Relaxed structures: C2221 BaNb2O6(021) on Pbca PdS2(001)

1 cell of BaNb2O6(021) on 3 of PdS2(001), with [100] along [110]; the film is strained by +0.9% and −2.4% in the plane and +1.1% along its normal. The learned potential PET-MAD placed the film on the substrate, for up to three pairs of terminations. DFT then relaxed up to 6 Å on each side of the interface, with the rest of the substrate held and the rest of the film rigid, and the same atoms of each slab alone.

The interface (16 Ba, 32 Nb, 96 O, 36 Pd and 72 S atoms), relaxed in r2SCAN+rVV10:
252
Lattice="5.4799 5.5589 0 -10.9599 5.5589 0 0 0 57.6" pbc="T T F"
S -2.167 2.149 7.014
S -6.05 4.926 7.014
S -0.57 4.926 7.014
S -7.647 7.708 7.014
S -2.167 7.708 7.014
S -6.05 10.484 7.014
Pd -0.007 2.764 7.664
Pd -8.211 5.544 7.66
Pd -2.731 5.544 7.66
Pd 2.749 5.544 7.66
Pd -5.487 8.323 7.664
Pd -0.007 8.323 7.664
S 0.579 0.596 8.247
S -3.316 3.379 8.246
S 2.164 3.379 8.246
S -4.901 6.155 8.247
S 0.579 6.155 8.247
S -3.316 8.938 8.246
S -6.056 3.392 10.757
S -0.576 3.392 10.757
S -7.643 6.173 10.756
S -2.163 6.173 10.756
S 3.317 6.173 10.756
S -6.056 8.951 10.757
Pd 0 0 11.364
Pd -2.74 2.779 11.364
Pd 2.74 2.779 11.364
Pd -5.48 5.559 11.364
Pd 0 5.559 11.364
Pd -2.74 8.338 11.364
S 0.574 2.168 11.98
S -8.794 4.947 11.98
S -3.314 4.947 11.98
S 2.166 4.947 11.98
S -4.906 7.726 11.98
S 0.574 7.727 11.98
S -2.166 2.168 14.518
S -6.054 4.947 14.518
S -0.574 4.947 14.518
S -7.646 7.726 14.518
S -2.166 7.726 14.518
S -6.054 10.506 14.518
Pd -5.48 2.779 15.135
Pd 0 2.779 15.135
Pd -8.22 5.559 15.135
Pd -2.74 5.559 15.135
Pd 2.74 5.559 15.135
Pd -5.48 8.338 15.135
S 0.574 0.612 15.752
S -3.314 3.391 15.752
S 2.166 3.391 15.752
S -4.906 6.171 15.752
S 0.574 6.171 15.752
S -3.314 8.95 15.752
S -6.054 3.391 18.289
S -0.574 3.391 18.289
S -7.646 6.171 18.289
S -2.166 6.171 18.289
S 3.314 6.171 18.289
S -6.054 8.95 18.289
Pd 0 0 18.906
Pd -2.74 2.779 18.906
Pd 2.74 2.779 18.906
Pd -5.48 5.559 18.906
Pd 0 5.559 18.906
Pd -2.74 8.338 18.906
S 0.574 2.168 19.523
S -8.794 4.947 19.523
S -3.314 4.947 19.523
S 2.166 4.947 19.523
S -4.906 7.726 19.523
S 0.574 7.727 19.523
S -2.166 2.168 22.061
S -6.054 4.947 22.061
S -0.574 4.947 22.061
S -7.646 7.726 22.061
S -2.166 7.726 22.061
S -6.054 10.506 22.061
Pd -5.481 2.781 22.682
Pd 0 2.781 22.677
Pd -8.217 5.561 22.69
Pd -2.737 5.56 22.682
Pd 2.74 5.561 22.674
Pd -5.482 8.341 22.683
S 0.574 0.618 23.296
S -3.313 3.393 23.302
S 2.163 3.397 23.293
S -4.899 6.175 23.293
S 0.577 6.174 23.3
S -3.317 8.951 23.298
S -7.616 6.237 25.667
S -6.036 3.418 25.752
S -0.601 3.457 25.842
S -2.158 6.176 25.847
S -6.05 8.98 25.79
S 3.29 6.211 25.86
Pd 0.004 0.036 26.348
Pd -5.461 5.6 26.331
Pd -2.758 8.368 26.292
Pd 2.755 2.821 26.39
Pd -2.763 2.825 26.465
Pd -0.004 5.592 26.52
S -8.78 4.995 26.879
S 0.606 2.177 26.97
S -4.896 7.753 27.023
S -3.342 4.99 27.105
S 2.179 4.964 27.117
S 0.547 7.782 27.08
O -0.577 5.304 29.065
O -7.35 6.796 29.23
O -4.228 9.578 29.381
Ba -7.082 4.063 29.486
Ba -0.385 2.686 30.048
O 0.402 7.679 30.319
Nb -0.748 6.127 30.632
O -2.336 7.28 30.696
O -2.246 4.321 30.851
O -4.949 4.837 30.893
Nb -7.634 7.244 30.927
O -6.44 8.833 30.982
Nb -4.87 9.891 31.016
Nb -3.722 3.266 31.217
O -8.636 5.608 31.283
O 1.817 2.721 31.412
O -0.292 0.414 31.545
O -2.612 1.709 31.522
O 0.492 4.978 31.594
O -6.91 3.808 32.346
O -4.193 8.941 32.534
O -6.6 6.698 32.606
Nb -2.447 7.822 32.625
Nb -5.346 5.275 32.732
Nb -1.599 0.859 32.949
O -0.44 2.774 32.947
O -1.108 6.54 32.877
O -4.117 3.51 33.004
Nb 1.11 3.809 32.975
O 2.977 4.818 33
O -3.842 6.265 33.109
Ba -8.673 5.528 34.072
O -0.385 0.282 34.503
O -2.501 1.712 34.495
O 1.975 2.733 34.535
O 0.547 4.862 34.531
Ba -2.129 4.524 34.594
O -5.833 4.792 34.56
O -2.462 8.206 34.57
Ba -6.214 8.643 34.587
Ba 0.413 7.465 35.093
O -4.448 6.838 35.972
Nb -1.495 0.847 36.069
O -0.413 2.732 36.078
Nb 1.174 3.659 36.096
O 3.039 4.824 36.088
O -7.24 6.516 36.114
O -4.157 9.664 36.135
Nb -5.557 5.417 36.377
Nb -2.825 8.171 36.458
O -4.109 4.132 36.702
O -1.796 6.503 36.703
O -6.862 3.719 36.804
O -2.792 1.743 37.202
O 0.61 5.183 37.195
O -6.32 8.715 37.575
O -0.432 0.41 37.683
O 1.882 2.752 37.691
Nb -7.418 7.275 37.937
Nb -4.654 10.068 38.007
O -5.926 5.937 38.249
Nb -3.666 3.074 38.313
O -1.825 4.184 38.308
Nb -0.887 5.777 38.288
O 0.235 7.658 38.304
O -3.559 8.374 38.279
O -8.706 5.604 38.408
Ba 2.851 4.997 39.297
Ba -6.982 3.841 39.823
O -4.278 4.209 39.81
O -1.875 6.616 39.785
O -5.256 9.775 39.849
O -2.845 2.102 39.926
Ba -0.124 2.46 39.878
O 0.261 5.228 39.898
O -7.377 7.619 39.852
Ba -4.474 6.863 40.41
O -9.335 6.236 41.29
Nb -3.713 3.058 41.413
O -1.847 4.223 41.406
Nb -0.902 5.805 41.387
O 4.313 5.914 41.432
O 0.18 7.689 41.396
O 1.916 3.504 41.453
Nb -4.964 10.374 41.695
Nb -7.712 7.569 41.776
O -6.683 5.902 42.021
O -3.516 9.089 42.02
O -6.269 8.676 42.122
O -4.277 4.581 42.513
O -2.198 6.7 42.519
O -0.247 2.555 42.893
O -3.005 2.15 43.009
O 0.161 5.367 43.001
Nb -1.345 1.114 43.254
Nb 1.419 3.907 43.325
O -6.712 3.582 43.626
Nb -5.774 5.175 43.606
O -4.652 7.056 43.622
O -8.445 7.772 43.597
Nb -3.073 8.031 43.631
O -5.332 10.894 43.567
O 2.847 5.003 43.726
Ba -2.036 4.395 44.615
O -1.306 1.467 45.132
O 0.79 3.648 45.131
Ba 0.484 7.326 45.107
Ba -6.365 8.775 45.127
O -4.603 4.548 45.193
O -6.716 5.976 45.188
O -2.198 6.986 45.188
O -3.609 9.107 45.222
Ba -9.369 6.318 45.603
O 2.219 5.606 46.625
O -2.976 2.765 46.714
Nb -5.695 5.125 46.732
O -4.632 6.988 46.692
Nb -3.018 7.84 46.75
O -6.632 3.521 46.768
O -0.537 5.261 46.843
Nb -1.557 1.19 47.038
Nb 1.016 4.223 47.025
O 2.56 2.863 47.148
O 4.968 5.152 47.085
O -0.177 2.429 47.344
O -2.125 6.843 48.111
O -4.459 4.598 48.163
O -6.789 5.846 48.224
O -3.437 9.104 48.277
O -9.401 6.216 48.369
Nb -3.414 3.02 48.494
Nb -7.684 7.489 48.681
O -6.138 8.578 48.686
Nb -4.947 10.172 48.739
O -2.175 1.46 48.844
O 0.6 7.535 48.854
O 0.725 4.54 48.977
Nb -0.906 5.642 49.065
O -2.033 4.112 49.451
Ba -6.807 3.467 49.66
Ba 0.073 2.204 50.178
O -8.334 7.761 50.316
O -5.262 10.667 50.413
O -1.04 6.501 50.608

The strained slab of C2221 BaNb2O6(021) alone (16 Ba, 32 Nb and 96 O atoms), relaxed in r2SCAN+rVV10:
144
Lattice="5.4799 5.5589 0 -10.9599 5.5589 0 0 0 34.56" pbc="T T F"
O -0.557 5.306 6.491
O -7.323 6.743 6.717
O -4.222 9.609 6.824
Ba -7.13 4.085 6.937
Ba -0.337 2.715 7.486
O 0.426 7.705 7.683
Nb -0.709 6.143 8.034
O -2.309 7.279 8.127
O -2.242 4.296 8.245
O -4.95 4.833 8.334
Nb -7.609 7.237 8.397
O -6.433 8.83 8.438
Nb -4.861 9.897 8.461
Nb -3.715 3.263 8.64
O -8.633 5.605 8.758
O 1.83 2.716 8.855
O -0.29 0.425 8.967
O -2.613 1.703 8.959
O 0.506 4.976 9.012
O -6.897 3.804 9.782
O -4.176 8.928 9.967
O -6.582 6.69 10.069
Nb -2.426 7.81 10.06
Nb -5.326 5.262 10.175
O -1.078 6.542 10.312
Nb -1.587 0.863 10.382
O -0.434 2.783 10.367
O -4.102 3.505 10.434
Nb 1.123 3.815 10.412
O 2.984 4.823 10.437
O -3.818 6.253 10.545
Ba -8.654 5.512 11.519
O -0.369 0.278 11.933
O -2.481 1.711 11.934
O 1.99 2.73 11.962
Ba -2.115 4.519 12.034
O -5.812 4.774 12.001
O 0.561 4.857 11.969
O -2.443 8.196 12.007
Ba -6.193 8.637 12.025
Ba 0.435 7.455 12.529
O -4.425 6.828 13.409
Nb -1.473 0.837 13.505
O -0.39 2.722 13.515
Nb 1.197 3.649 13.532
O 3.062 4.814 13.524
O -7.217 6.505 13.55
O -4.135 9.654 13.572
Nb -5.534 5.407 13.813
Nb -2.802 8.16 13.894
O -4.086 4.122 14.139
O -1.773 6.493 14.14
O -6.84 3.708 14.24
O -2.769 1.733 14.638
O 0.632 5.173 14.631
O -6.297 8.705 15.012
O -0.409 0.4 15.12
O 1.905 2.742 15.128
Nb -7.395 7.264 15.373
Nb -4.631 10.057 15.444
Nb -3.643 3.064 15.749
O -1.802 4.173 15.744
Nb -0.865 5.766 15.724
O -5.903 5.926 15.686
O 0.258 7.647 15.74
O -3.536 8.363 15.716
O -8.684 5.594 15.845
Ba 2.874 4.987 16.734
O -4.256 4.199 17.247
O -1.852 6.606 17.221
Ba -0.101 2.45 17.314
Ba -6.96 3.83 17.26
O 0.283 5.217 17.334
O -7.354 7.609 17.289
O -5.233 9.765 17.285
O -2.823 2.091 17.363
Ba -4.452 6.853 17.847
O -9.312 6.226 18.727
O -1.825 4.212 18.843
Nb -0.879 5.794 18.823
O 0.203 7.679 18.833
Nb -3.69 3.047 18.85
O 1.938 3.493 18.89
O 4.336 5.904 18.868
Nb -4.941 10.364 19.131
Nb -7.689 7.559 19.212
O -6.66 5.891 19.458
O -3.493 9.079 19.457
O -6.247 8.665 19.558
O -4.255 4.571 19.949
O -2.176 6.69 19.956
O -0.224 2.545 20.33
O -2.982 2.14 20.445
O 0.184 5.357 20.438
Nb -1.322 1.104 20.691
Nb 1.442 3.897 20.762
Nb -5.752 5.165 21.042
O -8.423 7.762 21.034
O -5.31 10.884 21.004
O -6.689 3.571 21.062
O -4.629 7.045 21.058
Nb -3.05 8.021 21.067
O 2.869 4.992 21.163
Ba -2.013 4.385 22.052
Ba 0.507 7.316 22.543
O -1.283 1.456 22.568
O 0.812 3.638 22.567
O -4.58 4.538 22.629
O -6.693 5.966 22.625
O -2.175 6.975 22.624
Ba -6.342 8.765 22.564
O -3.586 9.097 22.658
Ba -9.346 6.308 23.04
O 2.242 5.595 24.062
O -4.609 6.978 24.128
O -2.954 2.755 24.15
O -6.609 3.51 24.205
Nb -5.672 5.115 24.169
Nb -2.995 7.829 24.186
O -0.514 5.251 24.28
Nb -1.534 1.18 24.474
Nb 1.039 4.213 24.461
O 4.99 5.142 24.522
O 2.583 2.853 24.585
O -0.155 2.419 24.781
O -2.102 6.833 25.548
O -4.436 4.588 25.6
O -6.766 5.835 25.66
O -3.415 9.094 25.713
O -9.379 6.205 25.806
Nb -3.391 3.01 25.931
Nb -7.661 7.478 26.117
O -6.115 8.567 26.123
Nb -4.924 10.162 26.176
O -2.152 1.45 26.281
O 0.623 7.525 26.29
O 0.747 4.53 26.414
Nb -0.883 5.632 26.502
O -2.011 4.101 26.888
Ba -6.784 3.457 27.097
Ba 0.095 2.193 27.615
O -8.311 7.751 27.753
O -5.239 10.656 27.85
O -1.017 6.491 28.044
